Relaxed structures from a DFT study of HfCp(NMe2)3 adsorbed on hydroxylated monoclinic HfO2(-111), with 2.3 terminal OH and 2.3 bridging OH per nm²

They can include metastable forms and reference structures, such as a clean host or a free molecule. Learned potentials proposed many of the starting structures, and made any amorphous part.

A slab (C11H35Hf37N3O78), relaxed in r2SCAN+rVV10 with the first 45 atoms held:
164
Lattice="11.8704 0 0 -4.9449 11.0328 0 0 0 35" pbc="T T F"
H 5.751 0.775 5.004
H 0.148 4.439 5
H 6.411 8.122 5.001
O 6.536 0.742 5.556
O 0.933 4.409 5.553
O 7.196 8.091 5.554
H 7.313 2.317 5.789
H 1.708 5.995 5.787
H -3.897 9.674 5.787
O 7.827 3.063 6.194
O 2.221 6.74 6.193
O -3.384 10.418 6.194
O 10.59 0.437 6.717
O 4.985 4.115 6.717
O -0.62 7.793 6.717
O 4.18 0.523 6.891
O -1.425 4.201 6.891
O 4.84 7.878 6.891
O 1.743 1.992 7.309
Hf 9.5 2.307 7.263
O 8.008 5.67 7.308
Hf 3.895 5.984 7.263
O 2.403 9.348 7.307
Hf -1.71 9.662 7.263
Hf 6.26 0.164 7.485
O 8.253 0.694 7.528
Hf 3.756 2.563 7.468
Hf 0.655 3.841 7.484
O 2.648 4.372 7.528
Hf -1.849 6.241 7.467
Hf 6.92 7.519 7.484
O -2.957 8.05 7.527
Hf 4.416 9.918 7.467
Hf 0.508 0.409 7.787
Hf 6.774 4.087 7.787
Hf 1.168 7.764 7.787
O 5.817 2.115 8.188
O 0.213 5.793 8.187
O 6.478 9.47 8.187
O -0.555 2.245 8.378
O 5.71 5.923 8.378
O 0.104 9.6 8.378
O 8.502 3.201 8.729
O 2.897 6.879 8.728
O -2.708 10.556 8.728
O 3.698 2.765 9.435
O -1.903 6.442 9.433
O 4.357 10.115 9.434
O 6.613 0.146 9.786
O 1.01 3.828 9.79
O 7.27 7.504 9.793
O 0.204 0.296 9.936
O 6.47 3.982 9.945
O 0.867 7.653 9.938
Hf 5.493 1.981 10.296
Hf -0.111 5.655 10.294
Hf 6.151 9.328 10.291
Hf -0.27 2.276 10.541
Hf 0.391 9.63 10.538
O 4.223 0.413 10.617
O -1.379 4.091 10.619
Hf 5.991 5.962 10.601
O 4.885 7.767 10.62
O 9.623 1.679 10.668
Hf 8.508 3.496 10.747
O 4.02 5.356 10.686
O -1.588 9.038 10.67
Hf -2.7 10.849 10.748
Hf 2.919 7.17 10.759
Hf 8.36 0.121 10.979
Hf 2.76 3.79 10.983
Hf -2.85 7.474 10.978
O 1.768 1.79 11.35
O 8.041 5.476 11.346
O 2.433 9.143 11.354
O 7.232 1.956 11.498
O 1.64 5.633 11.511
O -3.984 9.304 11.513
O -1.048 6.691 11.835
O 5.216 10.354 11.845
O 4.555 3.003 11.851
O -0.293 2.511 12.571
O 5.975 6.213 12.634
O 0.384 9.89 12.567
O 8.799 3.514 12.914
O -2.413 10.864 12.91
O 3.219 7.209 12.968
O 8.022 0.002 13.062
O 2.42 3.643 13.074
O -3.168 7.341 13.075
Hf 1.461 1.673 13.5
Hf 7.723 5.359 13.483
Hf 2.129 9.033 13.492
O -0.008 5.058 13.7
O 5.598 1.389 13.76
Hf 7.588 1.929 13.803
Hf 4.49 3.208 13.816
Hf 1.995 5.59 13.777
Hf -1.103 6.875 13.796
Hf -3.62 9.277 13.789
Hf 5.155 10.585 13.798
O 6.255 8.754 13.861
O 0.249 0.09 14.011
Hf -1.261 3.47 14.027
O 6.509 3.767 14.034
O 0.907 7.438 14.016
Hf -0.602 10.815 14.022
Hf 4.976 7.166 14.242
O 9.655 1.569 14.423
O 4.049 5.212 14.408
O -1.525 8.921 14.395
O 3.253 1.635 14.548
O 3.897 9.098 14.537
O -2.329 5.335 14.563
O 0.413 2.709 15.089
O 6.806 6.381 15.074
O 1.077 10.068 15.105
H 7.34 7.122 15.444
H 0.931 3.488 15.453
H 1.59 10.826 15.485
O 1.673 4.934 15.691
O 7.31 1.367 15.757
O -3.754 8.698 15.76
H 2.541 6.931 16.138
H -2.866 8.66 16.129
H 8.135 1.32 16.247
H 2.453 4.878 16.264
H 3.406 2.83 16.5
H 5.086 3.443 16.576
N 4.587 7.36 16.598
H 7.153 4.5 16.733
H 2.83 8.575 16.731
C 3.129 7.53 16.829
H 6.299 8.624 16.774
H 4.728 9.459 16.911
C 4.189 3.216 17.164
C 5.282 8.545 17.155
H 7.758 7.035 17.382
C 7.078 4.936 17.717
H 4.455 2.389 17.839
H 2.796 7.2 17.833
N 3.719 4.387 17.887
H 1.743 3.637 17.952
C 7.382 6.278 18.051
Hf 4.878 6.024 18.311
H 5.348 8.526 18.264
C 2.507 4.045 18.625
C 6.623 4.292 18.891
H 6.309 3.262 18.964
H 2.09 4.926 19.113
H 3.44 8.755 19.341
H 2.708 3.283 19.393
C 7.119 6.459 19.428
C 6.652 5.232 19.947
N 3.87 6.773 19.932
H 7.24 7.377 19.984
C 3.383 8.107 20.215
H 2.331 8.082 20.538
H 4.035 4.911 20.914
H 6.361 5.049 20.969
H 3.958 8.586 21.023
C 3.745 5.944 21.117
H 2.703 5.921 21.464
H 4.361 6.316 21.951

A slab (C11H35Hf37N3O78), relaxed in r2SCAN+rVV10 with the first 45 atoms held:
164
Lattice="11.8704 0 0 -4.9449 11.0328 0 0 0 35" pbc="T T F"
H 5.751 0.775 5.004
H 0.148 4.439 5
H 6.411 8.122 5.001
O 6.536 0.742 5.556
O 0.933 4.409 5.553
O 7.196 8.091 5.554
H 7.313 2.317 5.789
H 1.708 5.995 5.787
H -3.897 9.674 5.787
O 7.827 3.063 6.194
O 2.221 6.74 6.193
O -3.384 10.418 6.194
O 10.59 0.437 6.717
O 4.985 4.115 6.717
O -0.62 7.793 6.717
O 4.18 0.523 6.891
O -1.425 4.201 6.891
O 4.84 7.878 6.891
O 1.743 1.992 7.309
Hf 9.5 2.307 7.263
O 8.008 5.67 7.308
Hf 3.895 5.984 7.263
O 2.403 9.348 7.307
Hf -1.71 9.662 7.263
Hf 6.26 0.164 7.485
O 8.253 0.694 7.528
Hf 3.756 2.563 7.468
Hf 0.655 3.841 7.484
O 2.648 4.372 7.528
Hf -1.849 6.241 7.467
Hf 6.92 7.519 7.484
O -2.957 8.05 7.527
Hf 4.416 9.918 7.467
Hf 0.508 0.409 7.787
Hf 6.774 4.087 7.787
Hf 1.168 7.764 7.787
O 5.817 2.115 8.188
O 0.213 5.793 8.187
O 6.478 9.47 8.187
O -0.555 2.245 8.378
O 5.71 5.923 8.378
O 0.104 9.6 8.378
O 8.502 3.201 8.729
O 2.897 6.879 8.728
O -2.708 10.556 8.728
O 3.7 2.773 9.434
O -1.909 6.436 9.433
O 4.357 10.104 9.433
O 6.614 0.148 9.781
O 1.009 3.83 9.789
O 7.269 7.499 9.8
O 0.205 0.296 9.936
O 6.471 3.986 9.948
O 0.863 7.65 9.935
Hf 5.494 1.98 10.29
Hf -0.111 5.655 10.293
Hf 6.154 9.326 10.291
Hf -0.27 2.276 10.541
Hf 0.388 9.63 10.534
O 4.223 0.416 10.6
O -1.38 4.092 10.623
Hf 5.993 5.962 10.626
O 4.89 7.764 10.639
O 9.621 1.68 10.666
Hf 8.507 3.5 10.745
O 4.026 5.355 10.702
O -1.591 9.04 10.67
Hf -2.697 10.855 10.746
Hf 2.919 7.169 10.761
Hf 8.362 0.119 10.97
Hf 2.755 3.79 10.984
Hf -2.85 7.471 10.98
O 1.771 1.796 11.345
O 2.426 9.14 11.342
O 8.036 5.471 11.365
O 7.231 1.956 11.497
O 1.641 5.633 11.511
O -3.979 9.306 11.512
O 4.555 2.998 11.848
O -1.048 6.702 11.826
O 5.224 10.357 11.838
O -0.289 2.506 12.566
O 0.38 9.911 12.558
O 5.996 6.216 12.68
O 8.785 3.514 12.915
O -2.403 10.885 12.908
O 3.207 7.206 12.966
O 3.075 11.028 13.039
O 2.418 3.645 13.075
O -3.178 7.333 13.075
Hf 1.464 1.679 13.506
Hf 7.722 5.342 13.51
Hf 2.111 9.031 13.478
O -0.013 5.052 13.668
O 5.602 1.394 13.765
Hf 7.596 1.913 13.777
Hf 4.491 3.204 13.805
Hf 1.986 5.597 13.781
Hf -1.106 6.877 13.785
Hf -3.611 9.281 13.764
Hf 5.162 10.58 13.791
O 6.262 8.736 13.854
O 0.255 0.083 14.002
Hf -1.261 3.468 14.02
O 0.898 7.434 14.006
Hf -0.599 10.822 14.031
O 6.512 3.759 14.068
Hf 4.956 7.201 14.262
O 9.664 1.558 14.385
O 4.029 5.225 14.393
O -1.522 8.927 14.365
O -2.325 5.336 14.526
O 3.887 9.091 14.488
O 3.26 1.661 14.566
O 0.395 2.696 15.079
O 1.071 10.052 15.088
O 6.812 6.353 15.239
H 7.373 7.162 15.45
H 0.893 3.482 15.457
H 1.609 10.796 15.476
O 7.378 1.236 15.708
O 1.562 4.943 15.694
O -3.742 8.631 15.699
H -2.867 8.567 16.09
H 8.223 1.139 16.157
H 3.937 4.194 16.255
H 2.224 4.83 16.377
H 2.894 8.361 16.511
H 4.798 9.567 16.49
H 6.221 2.775 16.578
H -2.1 6.487 16.647
H 2.856 6.598 16.562
N 4.808 7.439 16.606
H 9.772 4.093 16.692
H 6.407 8.852 16.758
C 3.375 7.475 16.941
C 5.35 8.764 17
C 4.494 4.072 17.169
H 8.342 3.207 17.251
C 5.705 3.367 17.322
C 8.992 4.051 17.476
N 8.262 5.294 17.534
Hf 6.253 5.803 17.562
C -2.664 6.395 17.588
H -3.17 7.342 17.793
H 3.188 7.524 18.021
H 5.226 8.944 18.069
H 9.53 3.842 18.414
C 4.172 4.684 18.407
H -1.923 6.242 18.387
H 3.313 5.304 18.611
C 6.132 3.546 18.662
H 7.032 3.146 19.1
C 5.183 4.345 19.329
N 6.504 6.908 19.291
H 4.489 7.549 19.357
H 8.392 6.147 19.849
C 5.372 7.484 19.989
C 7.548 6.681 20.274
H 5.239 4.668 20.357
H 5.595 8.498 20.352
H 7.907 7.631 20.695
H 5.097 6.885 20.873
H 7.17 6.084 21.122

A slab (C11H35Hf37N3O78), relaxed in r2SCAN+rVV10 with the first 45 atoms held:
164
Lattice="11.8704 0 0 -4.9449 11.0328 0 0 0 35" pbc="T T F"
H 5.751 0.775 5.004
H 0.148 4.439 5
H 6.411 8.122 5.001
O 6.536 0.742 5.556
O 0.933 4.409 5.553
O 7.196 8.091 5.554
H 7.313 2.317 5.789
H 1.708 5.995 5.787
H -3.897 9.674 5.787
O 7.827 3.063 6.194
O 2.221 6.74 6.193
O -3.384 10.418 6.194
O 10.59 0.437 6.717
O 4.985 4.115 6.717
O -0.62 7.793 6.717
O 4.18 0.523 6.891
O -1.425 4.201 6.891
O 4.84 7.878 6.891
O 1.743 1.992 7.309
Hf 9.5 2.307 7.263
O 8.008 5.67 7.308
Hf 3.895 5.984 7.263
O 2.403 9.348 7.307
Hf -1.71 9.662 7.263
Hf 6.26 0.164 7.485
O 8.253 0.694 7.528
Hf 3.756 2.563 7.468
Hf 0.655 3.841 7.484
O 2.648 4.372 7.528
Hf -1.849 6.241 7.467
Hf 6.92 7.519 7.484
O -2.957 8.05 7.527
Hf 4.416 9.918 7.467
Hf 0.508 0.409 7.787
Hf 6.774 4.087 7.787
Hf 1.168 7.764 7.787
O 5.817 2.115 8.188
O 0.213 5.793 8.187
O 6.478 9.47 8.187
O -0.555 2.245 8.378
O 5.71 5.923 8.378
O 0.104 9.6 8.378
O 8.502 3.201 8.729
O 2.897 6.879 8.728
O -2.708 10.556 8.728
O 3.706 2.763 9.44
O -1.899 6.459 9.426
O 4.355 10.124 9.431
O 6.618 0.169 9.812
O 1.016 3.816 9.796
O 7.274 7.517 9.775
O 0.204 0.304 9.946
O 6.466 3.968 9.943
O 0.862 7.66 9.945
Hf 5.497 1.979 10.293
Hf -0.106 5.653 10.285
Hf 6.156 9.333 10.28
Hf 5.993 5.96 10.529
O 4.225 0.413 10.598
Hf -0.284 2.283 10.591
O -1.382 4.091 10.559
O 4.877 7.764 10.591
Hf 0.387 9.651 10.603
O 9.61 1.682 10.683
Hf 8.523 3.516 10.734
O 4.021 5.34 10.691
Hf 2.901 7.162 10.747
O -1.571 9.043 10.714
Hf -2.691 10.858 10.769
Hf 8.363 0.115 10.996
Hf 2.748 3.784 10.99
Hf -2.846 7.483 10.962
O 8.035 5.497 11.309
O 2.419 9.14 11.342
O 1.755 1.79 11.371
O 1.62 5.623 11.504
O -3.969 9.319 11.504
O 7.241 1.972 11.572
O -1.058 6.654 11.832
O 5.202 10.333 11.82
O 4.543 2.928 11.868
O 5.995 6.239 12.546
O -0.305 2.568 12.623
O 0.404 9.989 12.662
O 8.88 3.591 12.841
O 3.2 7.176 12.91
O -3.167 7.358 13.046
O -2.376 10.886 12.964
O 2.418 3.675 13.074
O 3.063 10.996 13.085
Hf 1.427 1.687 13.499
Hf 7.76 5.398 13.456
Hf 2.143 9.025 13.474
Hf 7.692 2.016 13.732
O 6.279 8.703 13.718
Hf 4.521 3.238 13.806
O 6.513 3.821 13.817
O -0.041 5.048 13.841
Hf 1.955 5.582 13.802
Hf -1.102 6.887 13.785
Hf -3.596 9.285 13.785
Hf 5.165 10.503 13.772
O 0.254 0.062 14.022
Hf 5.011 7.124 14.018
O 0.902 7.427 13.974
O 9.705 1.425 14.202
O 5.744 1.458 14.156
Hf -1.376 3.458 14.198
Hf -0.585 10.873 14.261
O 4.069 5.223 14.418
O -1.553 8.929 14.431
O 3.265 1.707 14.481
O -2.362 5.434 14.574
O 3.929 8.975 14.575
O 6.676 6.347 15.088
O 1.185 9.934 15.1
O 0.4 2.684 15.152
O 8.592 3.055 15.457
H 0.912 3.436 15.534
H 7.184 7.13 15.452
O 7.92 8.603 15.714
H 8.156 3.828 15.834
O 1.763 5.061 15.776
H 1.62 9.982 15.972
H 2.625 4.97 16.193
H -3.18 8.39 16.244
H -1.336 8.242 16.319
H 2.204 1.042 16.561
H 5.645 1.754 16.598
H 3.977 2.336 16.564
N 4.163 0.228 16.728
H 8.287 0.498 16.75
H 1.062 7.231 16.803
H -2.701 10.325 16.797
C 4.652 1.602 17.018
H 3.995 9.184 16.95
C 2.723 0.229 17.08
C -0.938 8.043 17.307
C 0.364 7.564 17.558
C 7.817 0.332 17.73
H 2.938 8.028 17.76
C 3.34 9.037 17.816
N 2.273 10.031 17.828
H 7.08 1.125 17.876
H 4.672 1.811 18.097
H 2.556 0.394 18.155
Hf 0.269 9.997 18.22
H 8.596 0.467 18.491
C -1.543 8.356 18.553
H -2.539 8.751 18.693
H 3.952 9.12 18.724
C 0.577 7.601 18.956
H 1.482 7.316 19.472
C -0.603 8.081 19.572
N 4.998 0.042 19.939
H 7.022 0.596 20.151
H -1.99 10.616 20.209
H -0.749 8.233 20.63
C 3.767 0.123 20.699
C 6.065 0.714 20.657
H 3.44 1.166 20.819
H 5.865 1.791 20.759
H 6.174 0.307 21.674
H -1.057 10.734 21.71

A slab (C11H35Hf37N3O78), relaxed in r2SCAN+rVV10 with the first 45 atoms held:
164
Lattice="11.8704 0 0 -4.9449 11.0328 0 0 0 35" pbc="T T F"
H 5.751 0.775 5.004
H 0.148 4.439 5
H 6.411 8.122 5.001
O 6.536 0.742 5.556
O 0.933 4.409 5.553
O 7.196 8.091 5.554
H 7.313 2.317 5.789
H 1.708 5.995 5.787
H -3.897 9.674 5.787
O 7.827 3.063 6.194
O 2.221 6.74 6.193
O -3.384 10.418 6.194
O 10.59 0.437 6.717
O 4.985 4.115 6.717
O -0.62 7.793 6.717
O 4.18 0.523 6.891
O -1.425 4.201 6.891
O 4.84 7.878 6.891
O 1.743 1.992 7.309
Hf 9.5 2.307 7.263
O 8.008 5.67 7.308
Hf 3.895 5.984 7.263
O 2.403 9.348 7.307
Hf -1.71 9.662 7.263
Hf 6.26 0.164 7.485
O 8.253 0.694 7.528
Hf 3.756 2.563 7.468
Hf 0.655 3.841 7.484
O 2.648 4.372 7.528
Hf -1.849 6.241 7.467
Hf 6.92 7.519 7.484
O -2.957 8.05 7.527
Hf 4.416 9.918 7.467
Hf 0.508 0.409 7.787
Hf 6.774 4.087 7.787
Hf 1.168 7.764 7.787
O 5.817 2.115 8.188
O 0.213 5.793 8.187
O 6.478 9.47 8.187
O -0.555 2.245 8.378
O 5.71 5.923 8.378
O 0.104 9.6 8.378
O 8.502 3.201 8.729
O 2.897 6.879 8.728
O -2.708 10.556 8.728
O 3.698 2.771 9.434
O -1.905 6.449 9.437
O 4.361 10.122 9.432
O 6.612 0.146 9.784
O 1.008 3.828 9.788
O 7.278 7.505 9.79
O 0.206 0.298 9.94
O 6.47 3.981 9.94
O 0.865 7.654 9.939
Hf 5.489 1.978 10.295
Hf -0.114 5.657 10.299
Hf 6.154 9.329 10.291
Hf -0.267 2.279 10.546
Hf 0.391 9.63 10.543
O 4.221 0.414 10.612
O -1.38 4.09 10.613
Hf 6.001 5.959 10.557
O 4.886 7.768 10.607
O 9.628 1.679 10.681
O 4.026 5.359 10.688
O -1.587 9.037 10.684
Hf 8.511 3.497 10.753
Hf 2.911 7.171 10.755
Hf -2.7 10.851 10.751
Hf 8.36 0.119 10.978
Hf 2.755 3.798 10.986
Hf -2.846 7.47 10.997
O 1.77 1.795 11.353
O 8.036 5.474 11.357
O 2.434 9.146 11.351
O 7.235 1.953 11.495
O 1.634 5.63 11.507
O -3.98 9.304 11.517
O 4.545 3.002 11.845
O 5.21 10.344 11.846
O -1.055 6.676 11.856
O -0.277 2.543 12.577
O 5.998 6.25 12.59
O 0.391 9.905 12.566
O 8.81 3.514 12.917
O 3.215 7.202 12.933
O -2.413 10.886 12.922
O 2.423 3.657 13.085
O -3.172 7.342 13.1
O 3.086 11.026 13.068
Hf 1.473 1.688 13.509
Hf 7.74 5.359 13.517
Hf 2.133 9.037 13.5
O 5.595 1.391 13.737
Hf 7.589 1.928 13.797
Hf 4.494 3.209 13.808
O -0.003 5.067 13.757
Hf 1.992 5.606 13.809
Hf -1.107 6.882 13.829
O 6.267 8.771 13.84
Hf -3.622 9.294 13.8
Hf 5.148 10.582 13.801
O 0.236 0.112 13.984
Hf -1.258 3.466 14.042
O 6.506 3.759 13.977
O 0.91 7.452 13.995
Hf -0.595 10.825 14.027
Hf 5.015 7.147 14.079
O 9.663 1.567 14.42
O 4.057 5.231 14.405
O -1.519 8.925 14.366
O 3.263 1.66 14.583
O -2.341 5.316 14.574
O 3.909 9.049 14.556
O 0.422 2.709 15.108
O 6.71 6.333 15.052
O 1.088 10.076 15.088
H 0.933 3.458 15.51
H 1.602 10.828 15.487
O 7.3 1.345 15.731
O 1.706 5.033 15.744
O -3.691 8.966 15.825
H 6.936 6.706 15.967
H -2.733 8.948 16.047
H 8.095 1.31 16.271
H 2.5 4.982 16.282
H -0.734 7.255 16.343
H 4.741 6.984 16.428
H 5.322 8.679 16.598
H 6.289 11.015 16.75
H -2.292 6.583 16.918
C 5.246 7.721 17.111
H 0.078 9.277 17.144
H 1.897 0.637 17.179
C -1.42 7.175 17.218
H 6.022 5.196 17.318
N 6.527 7.233 17.548
N -1.796 8.486 17.697
C 6.81 10.884 17.687
C 1.231 0.206 17.913
H 4.509 7.828 17.923
H -0.856 6.584 17.956
C -0.622 9.283 17.99
C 6.365 5.89 18.1
Hf -3.826 8.669 18.153
H -0.897 10.319 18.195
H 7.313 5.528 18.494
H 5.623 5.86 18.91
H -0.072 8.905 18.868
C 6.291 10.334 18.884
H 5.285 9.971 19.037
C -3.398 10.916 19.253
H 2.501 0.021 19.739
N 8.356 7.528 19.848
H -1.42 7.417 19.881
C -4.551 10.363 19.856
H 6.296 7.567 20.304
C -2.276 7.186 20.51
C 7.25 7.263 20.744
H -2.236 6.116 20.768
H 7.243 10.015 20.873
H 7.17 6.194 20.994
H -2.157 7.741 21.456
H 7.363 7.804 21.698

The free adsorbate (C11H23HfN3), relaxed in r2SCAN+rVV10:
38
C11H23HfN3
Hf 0.322 -0.045 -0.013
C 2.269 -1.645 0.337
C 2.459 -1.102 -0.957
C 2.722 0.278 -0.818
C 2.684 0.594 0.559
C 2.408 -0.598 1.275
H 2.038 -2.675 0.567
H 2.411 -1.641 -1.891
H 2.896 0.973 -1.626
H 2.834 1.57 0.996
H 2.309 -0.684 2.346
C -2.223 -1.63 -0.291
N -0.8 -1.656 -0.597
C -0.476 -2.897 -1.266
H -2.494 -0.715 0.238
H -2.831 -1.689 -1.207
H -2.511 -2.484 0.342
H 0.585 -2.959 -1.499
H -0.739 -3.768 -0.646
H -1.032 -3.001 -2.21
C -1.365 1.47 -2.092
N -0.196 1.507 -1.233
C 0.505 2.762 -1.39
H -1.893 0.521 -1.993
H -2.068 2.279 -1.845
H -1.091 1.592 -3.151
H -0.149 3.615 -1.157
H 1.367 2.821 -0.722
H 0.864 2.906 -2.421
C -0.735 -0.427 2.797
N -0.639 0.513 1.7
C -1.17 1.806 2.065
H -1.778 -0.559 3.12
H -0.361 -1.412 2.501
H -0.161 -0.101 3.679
H -1.109 2.494 1.222
H -0.625 2.252 2.913
H -2.226 1.734 2.37
